Relaxed structures from a DFT study of acetic acid adsorbed on Si(110), with one H on each top Si atom

They can include metastable forms and reference structures, such as a clean host or a free molecule. Learned potentials proposed many of the starting structures, and made any amorphous part.

A slab (C2H28O2Si60), relaxed in r2SCAN+rVV10 with the first 24 atoms held:
92
Lattice="11.531 0 0 0 10.8715 0 0 0 31" pbc="T T F"
H 0 0.874 5
H 3.844 0.874 5
H 7.687 0.874 5
H 1.922 3.203 5
H 5.766 3.203 5
H 9.609 3.203 5
H 0 6.309 5
H 3.844 6.309 5
H 7.687 6.309 5
H 1.922 8.639 5
H 5.766 8.639 5
H 9.609 8.639 5
Si 0 0 6.214
Si 3.844 0 6.214
Si 7.687 0 6.214
Si 1.922 4.077 6.214
Si 5.766 4.077 6.214
Si 9.609 4.077 6.214
Si 0 5.436 6.214
Si 3.844 5.436 6.214
Si 7.687 5.436 6.214
Si 1.922 9.513 6.214
Si 5.766 9.513 6.214
Si 9.609 9.513 6.214
Si 0 1.359 8.129
Si 3.843 1.359 8.129
Si 7.688 1.358 8.129
Si 1.921 2.718 8.128
Si 5.766 2.716 8.126
Si 9.609 2.718 8.129
Si 0 6.795 8.129
Si 3.843 6.797 8.127
Si 7.688 6.796 8.128
Si 1.921 8.155 8.129
Si 5.765 8.155 8.129
Si 9.61 8.155 8.129
Si 0.001 0.001 10.05
Si 7.687 0 10.05
Si 1.921 4.077 10.047
Si 5.765 4.079 10.04
Si 9.609 4.077 10.049
Si 0 5.437 10.049
Si 3.843 5.435 10.042
Si 7.688 5.436 10.046
Si 9.61 9.514 10.049
Si 3.843 0.001 10.05
Si 1.922 9.512 10.05
Si 5.764 9.513 10.05
Si 0.002 1.362 11.969
Si 3.841 1.364 11.968
Si 7.685 1.362 11.968
Si 1.921 2.727 11.972
Si 5.764 2.723 11.959
Si 9.609 2.72 11.97
Si 0.001 6.793 11.971
Si 3.843 6.785 11.967
Si 7.688 6.795 11.966
Si 5.763 8.149 11.968
Si 1.924 8.151 11.97
Si 9.61 8.154 11.968
Si 1.915 4.075 13.899
Si 5.771 4.086 13.871
Si 9.609 4.088 13.881
Si 0.001 5.428 13.884
Si 3.837 5.414 13.88
Si 7.689 5.432 13.878
Si 1.924 9.523 13.879
Si 5.762 9.522 13.876
Si 9.609 9.522 13.878
Si 0 10.865 13.879
Si 3.843 10.87 13.881
Si 7.685 10.863 13.877
H 0 0.864 15.094
H 3.847 0.871 15.095
H 7.682 0.863 15.093
H 1.905 3.185 15.094
H 5.787 3.177 15.057
H 9.603 3.213 15.094
H 3.84 6.341 15.057
H 7.685 6.309 15.088
H 11.526 6.305 15.094
H 1.925 8.652 15.094
H 5.763 8.651 15.093
H 9.607 8.651 15.092
H 4.976 5.955 16.724
O 3.759 4.059 17.069
O 5.573 5.372 17.219
C 4.897 4.22 17.432
H 6.634 3.004 17.554
C 5.743 3.216 18.147
H 5.175 2.305 18.307
H 6.081 3.626 19.099

A slab (C2H28O2Si60), relaxed in r2SCAN+rVV10 with the first 24 atoms held:
92
Lattice="11.531 0 0 0 10.8715 0 0 0 31" pbc="T T F"
H 0 0.874 5
H 3.844 0.874 5
H 7.687 0.874 5
H 1.922 3.203 5
H 5.766 3.203 5
H 9.609 3.203 5
H 0 6.309 5
H 3.844 6.309 5
H 7.687 6.309 5
H 1.922 8.639 5
H 5.766 8.639 5
H 9.609 8.639 5
Si 0 0 6.214
Si 3.844 0 6.214
Si 7.687 0 6.214
Si 1.922 4.077 6.214
Si 5.766 4.077 6.214
Si 9.609 4.077 6.214
Si 0 5.436 6.214
Si 3.844 5.436 6.214
Si 7.687 5.436 6.214
Si 1.922 9.513 6.214
Si 5.766 9.513 6.214
Si 9.609 9.513 6.214
Si 0 1.359 8.129
Si 3.843 1.358 8.129
Si 7.688 1.359 8.129
Si 1.922 2.718 8.129
Si 5.765 2.716 8.127
Si 9.61 2.717 8.128
Si 0 6.795 8.129
Si 3.843 6.796 8.129
Si 7.687 6.796 8.126
Si 1.922 8.154 8.129
Si 5.766 8.154 8.129
Si 9.609 8.154 8.129
Si -0.001 0.001 10.049
Si 3.844 -0.001 10.049
Si 7.688 0 10.049
Si 1.921 4.076 10.049
Si 5.766 4.078 10.044
Si 9.61 4.076 10.046
Si 0 5.436 10.049
Si 3.843 5.436 10.047
Si 7.688 5.434 10.041
Si 1.921 9.513 10.049
Si 5.767 9.512 10.05
Si 9.609 9.512 10.05
Si 3.844 1.359 11.968
Si 7.69 1.361 11.969
Si 11.528 1.36 11.969
Si 1.921 2.717 11.969
Si 5.766 2.718 11.962
Si 9.61 2.726 11.971
Si -0.001 6.792 11.972
Si 3.843 6.796 11.966
Si 7.688 6.784 11.964
Si 5.769 8.149 11.968
Si 9.607 8.15 11.969
Si 1.92 8.153 11.968
Si 1.921 4.086 13.879
Si 5.763 4.091 13.868
Si 9.611 4.076 13.896
Si 3.84 5.432 13.878
Si 7.694 5.423 13.88
Si 11.528 5.425 13.884
Si 1.921 9.52 13.878
Si 5.769 9.52 13.877
Si 9.607 9.52 13.879
Si 3.845 10.86 13.877
Si 7.688 10.868 13.881
Si 11.53 10.863 13.879
H 3.848 0.861 15.092
H 7.686 0.87 15.094
H 11.53 0.863 15.094
H 1.929 3.212 15.093
H 5.751 3.192 15.068
H 9.62 3.185 15.091
H 0.005 6.302 15.095
H 3.844 6.303 15.093
H 7.683 6.344 15.055
H 1.923 8.648 15.092
H 5.769 8.647 15.093
H 9.604 8.648 15.094
H 5.61 4.215 16.952
O 7.877 4.225 17.118
O 5.812 5.066 17.372
C 7.159 5.123 17.483
H 7.221 7.248 17.503
C 7.604 6.414 18.092
H 8.687 6.447 18.132
H 7.186 6.51 19.095

A slab (C2H28O2Si60), relaxed in r2SCAN+rVV10 with the first 24 atoms held:
92
Lattice="11.531 0 0 0 10.8715 0 0 0 31" pbc="T T F"
H 0 0.874 5
H 3.844 0.874 5
H 7.687 0.874 5
H 1.922 3.203 5
H 5.766 3.203 5
H 9.609 3.203 5
H 0 6.309 5
H 3.844 6.309 5
H 7.687 6.309 5
H 1.922 8.639 5
H 5.766 8.639 5
H 9.609 8.639 5
Si 0 0 6.214
Si 3.844 0 6.214
Si 7.687 0 6.214
Si 1.922 4.077 6.214
Si 5.766 4.077 6.214
Si 9.609 4.077 6.214
Si 0 5.436 6.214
Si 3.844 5.436 6.214
Si 7.687 5.436 6.214
Si 1.922 9.513 6.214
Si 5.766 9.513 6.214
Si 9.609 9.513 6.214
Si 0 1.358 8.13
Si 3.844 1.359 8.129
Si 7.687 1.359 8.129
Si 1.921 2.717 8.129
Si 5.765 2.717 8.126
Si 9.61 2.717 8.129
Si 0 6.796 8.129
Si 3.843 6.796 8.128
Si 7.688 6.796 8.127
Si 1.922 8.155 8.129
Si 5.766 8.154 8.128
Si 9.609 8.155 8.129
Si 3.845 0.002 10.05
Si 7.686 0.002 10.05
Si 1.921 4.077 10.048
Si 5.766 4.078 10.041
Si 9.609 4.077 10.048
Si 0 5.436 10.048
Si 3.844 5.435 10.046
Si 7.687 5.435 10.043
Si 1.923 9.513 10.05
Si 5.765 9.512 10.047
Si 0 10.87 10.05
Si 9.607 9.512 10.05
Si 3.848 1.366 11.967
Si 7.683 1.366 11.967
Si 11.53 1.359 11.969
Si 1.922 2.718 11.967
Si 5.766 2.735 11.967
Si 9.608 2.72 11.969
Si 0 6.795 11.968
Si 3.846 6.79 11.969
Si 7.685 6.786 11.967
Si 9.606 8.15 11.969
Si 1.924 8.151 11.969
Si 5.767 8.151 11.966
Si 1.917 4.081 13.881
Si 5.769 4.072 13.904
Si 9.608 4.085 13.883
Si 3.846 5.412 13.876
Si 7.685 5.424 13.884
Si 11.53 5.428 13.878
Si 1.925 9.524 13.876
Si 5.766 9.525 13.871
Si 9.605 9.522 13.876
Si -0.001 10.861 13.878
Si 3.846 10.868 13.876
Si 7.686 10.869 13.877
H -0.001 0.862 15.093
H 3.846 0.865 15.093
H 7.686 0.865 15.094
H 5.764 3.144 15.067
H 1.917 3.208 15.094
H 9.614 3.211 15.095
H 0.001 6.302 15.092
H 3.809 6.311 15.077
H 7.708 6.334 15.07
H 1.929 8.652 15.092
H 5.771 8.654 15.085
H 9.603 8.652 15.093
H 4.859 6.84 16.692
O 6.036 4.928 17.081
O 5.581 7.115 17.281
C 6.327 6.015 17.517
H 8.23 6.91 17.729
C 7.533 6.333 18.341
H 8.01 5.414 18.665
H 7.263 6.954 19.195

A slab (C2H28O2Si60), relaxed in r2SCAN+rVV10 with the first 24 atoms held:
92
Lattice="11.531 0 0 0 10.8715 0 0 0 31" pbc="T T F"
H 0 0.874 5
H 3.844 0.874 5
H 7.687 0.874 5
H 1.922 3.203 5
H 5.766 3.203 5
H 9.609 3.203 5
H 0 6.309 5
H 3.844 6.309 5
H 7.687 6.309 5
H 1.922 8.639 5
H 5.766 8.639 5
H 9.609 8.639 5
Si 0 0 6.214
Si 3.844 0 6.214
Si 7.687 0 6.214
Si 1.922 4.077 6.214
Si 5.766 4.077 6.214
Si 9.609 4.077 6.214
Si 0 5.436 6.214
Si 3.844 5.436 6.214
Si 7.687 5.436 6.214
Si 1.922 9.513 6.214
Si 5.766 9.513 6.214
Si 9.609 9.513 6.214
Si 0.001 1.36 8.128
Si 3.844 1.361 8.126
Si 7.687 1.36 8.129
Si 1.922 2.719 8.13
Si 5.766 2.719 8.13
Si 9.61 2.717 8.129
Si 0 6.795 8.128
Si 3.844 6.794 8.13
Si 7.688 6.795 8.128
Si 1.922 8.153 8.129
Si 5.766 8.153 8.127
Si 9.609 8.155 8.129
Si 0.001 0.002 10.049
Si 7.686 0.002 10.049
Si 9.61 4.076 10.048
Si 0 5.436 10.047
Si 3.843 5.434 10.049
Si 7.689 5.435 10.046
Si 1.922 9.512 10.048
Si 5.765 9.513 10.044
Si 9.61 9.517 10.046
Si 3.843 10.87 10.042
Si 1.921 4.077 10.05
Si 5.767 4.077 10.052
Si 0.001 1.36 11.969
Si 3.844 1.364 11.956
Si 7.685 1.364 11.968
Si 1.921 2.722 11.974
Si 5.765 2.725 11.978
Si 9.61 2.72 11.971
Si -0.001 6.798 11.964
Si 3.842 6.786 11.973
Si 7.692 6.796 11.962
Si 5.763 8.145 11.955
Si 1.925 8.152 11.966
Si 9.61 8.158 11.964
Si 3.848 0.01 13.868
Si 1.917 4.087 13.887
Si 5.772 4.088 13.894
Si 9.609 4.094 13.877
Si 0.001 5.435 13.874
Si 3.844 5.423 13.89
Si 7.687 5.437 13.874
Si 1.928 9.521 13.877
Si 5.762 9.509 13.865
Si 9.615 9.52 13.879
Si 0.004 10.863 13.88
Si 7.687 10.852 13.867
H 7.686 0.854 15.088
H 11.529 0.867 15.092
H 1.889 3.217 15.099
H 5.795 3.227 15.111
H 9.608 3.221 15.091
H 3.841 6.308 15.095
H 7.696 6.316 15.083
H 11.527 6.312 15.085
H 1.923 8.647 15.093
H 5.779 8.632 15.078
H 9.608 8.646 15.092
O 3.875 1.063 15.153
H 6.001 0.877 16.432
C 4.086 0.624 16.499
H 4.146 10.393 16.499
H 2.007 0.707 16.998
O 5.271 1.174 16.99
H 2.918 2.194 17.331
C 2.952 1.105 17.365
H 3.105 0.783 18.395

A slab (C2H28O2Si60), relaxed in r2SCAN+rVV10 with the first 24 atoms held:
92
Lattice="11.531 0 0 0 10.8715 0 0 0 31" pbc="T T F"
H 0 0.874 5
H 3.844 0.874 5
H 7.687 0.874 5
H 1.922 3.203 5
H 5.766 3.203 5
H 9.609 3.203 5
H 0 6.309 5
H 3.844 6.309 5
H 7.687 6.309 5
H 1.922 8.639 5
H 5.766 8.639 5
H 9.609 8.639 5
Si 0 0 6.214
Si 3.844 0 6.214
Si 7.687 0 6.214
Si 1.922 4.077 6.214
Si 5.766 4.077 6.214
Si 9.609 4.077 6.214
Si 0 5.436 6.214
Si 3.844 5.436 6.214
Si 7.687 5.436 6.214
Si 1.922 9.513 6.214
Si 5.766 9.513 6.214
Si 9.609 9.513 6.214
Si 0.001 1.36 8.128
Si 3.844 1.361 8.125
Si 7.686 1.36 8.129
Si 1.921 2.719 8.13
Si 5.765 2.72 8.13
Si 9.61 2.718 8.129
Si 0 6.795 8.129
Si 3.843 6.794 8.131
Si 7.688 6.795 8.127
Si 1.922 8.153 8.129
Si 5.765 8.152 8.127
Si 9.609 8.154 8.128
Si 0.002 0.001 10.046
Si 7.686 0.001 10.049
Si 9.611 4.077 10.049
Si 0.001 5.438 10.05
Si 7.688 5.435 10.044
Si 1.922 9.512 10.048
Si 5.765 9.511 10.046
Si 9.609 9.517 10.044
Si 3.844 10.868 10.038
Si 1.92 4.076 10.052
Si 5.765 4.078 10.051
Si 3.841 5.435 10.052
Si 3.846 1.357 11.953
Si 7.685 1.358 11.971
Si 11.529 1.354 11.969
Si 1.92 2.713 11.972
Si 5.766 2.719 11.971
Si 9.609 2.716 11.969
Si 0.003 6.808 11.963
Si 3.836 6.792 11.975
Si 7.691 6.8 11.958
Si 5.761 8.147 11.961
Si 1.925 8.17 11.979
Si 9.609 8.16 11.963
Si 3.854 0.007 13.869
Si 1.913 4.089 13.877
Si 5.774 4.089 13.88
Si 9.608 4.094 13.872
Si 3.844 5.421 13.889
Si 7.688 5.439 13.867
Si 11.528 5.439 13.87
Si 1.927 9.53 13.906
Si 5.764 9.508 13.873
Si 9.605 9.52 13.878
Si 7.681 10.858 13.88
Si 11.526 10.86 13.88
H 7.678 0.858 15.096
H 11.484 0.884 15.079
O 3.922 1.099 15.129
H 1.875 3.228 15.1
H 5.811 3.227 15.097
H 9.609 3.228 15.092
H 3.84 6.295 15.102
H 7.693 6.312 15.081
H 11.528 6.306 15.088
H 1.923 8.625 15.093
H 5.775 8.627 15.083
H 9.605 8.642 15.088
C 3.69 0.727 16.481
H 1.808 1.155 16.507
O 2.344 0.367 16.667
H 4.254 10.688 16.717
H 3.551 2.776 17.078
H 5.174 2.09 17.224
C 4.113 1.881 17.357
H 3.92 1.644 18.403

A slab (H24Si60), relaxed in r2SCAN+rVV10 with the first 24 atoms held:
84
Lattice="11.531 0 0 0 10.8715 0 0 0 27" pbc="T T F"
H 0 0.874 5
H 3.844 0.874 5
H 7.687 0.874 5
H 1.922 3.203 5
H 5.766 3.203 5
H 9.609 3.203 5
H 0 6.309 5
H 3.844 6.309 5
H 7.687 6.309 5
H 1.922 8.639 5
H 5.766 8.639 5
H 9.609 8.639 5
Si 0 0 6.214
Si 3.844 0 6.214
Si 7.687 0 6.214
Si 1.922 4.077 6.214
Si 5.766 4.077 6.214
Si 9.609 4.077 6.214
Si 0 5.436 6.214
Si 3.844 5.436 6.214
Si 7.687 5.436 6.214
Si 1.922 9.513 6.214
Si 5.766 9.513 6.214
Si 9.609 9.513 6.214
Si 0 1.359 8.129
Si 3.844 1.359 8.129
Si 7.687 1.359 8.129
Si 1.922 2.718 8.129
Si 5.766 2.718 8.128
Si 9.609 2.718 8.129
Si 0 6.795 8.129
Si 3.844 6.796 8.128
Si 7.687 6.795 8.129
Si 1.922 8.154 8.129
Si 5.766 8.154 8.129
Si 9.609 8.154 8.129
Si 0 0 10.048
Si 3.844 0 10.048
Si 7.687 0 10.048
Si 1.922 4.077 10.047
Si 5.766 4.077 10.047
Si 9.609 4.077 10.047
Si 0 5.436 10.047
Si 3.844 5.436 10.046
Si 7.687 5.436 10.047
Si 1.922 9.512 10.048
Si 5.765 9.513 10.048
Si 9.609 9.513 10.048
Si 0 1.36 11.967
Si 3.844 1.36 11.967
Si 7.687 1.36 11.967
Si 1.922 2.719 11.967
Si 5.765 2.72 11.967
Si 9.609 2.718 11.967
Si 0.001 6.795 11.967
Si 3.844 6.792 11.968
Si 7.687 6.795 11.967
Si 1.923 8.153 11.968
Si 5.765 8.153 11.968
Si 9.61 8.153 11.967
Si 1.921 4.085 13.879
Si 5.766 4.085 13.879
Si 9.609 4.085 13.878
Si 0 5.428 13.878
Si 3.844 5.426 13.879
Si 7.688 5.428 13.878
Si 1.922 9.521 13.877
Si 5.765 9.521 13.877
Si 9.609 9.521 13.877
Si 0 10.864 13.877
Si 3.844 10.864 13.877
Si 7.687 10.863 13.877
H 0.001 0.865 15.091
H 3.844 0.866 15.091
H 7.686 0.864 15.091
H 1.92 3.209 15.091
H 5.767 3.212 15.093
H 9.61 3.21 15.091
H -0.001 6.302 15.091
H 3.842 6.301 15.092
H 7.689 6.303 15.091
H 1.923 8.648 15.091
H 5.766 8.648 15.09
H 9.609 8.649 15.091
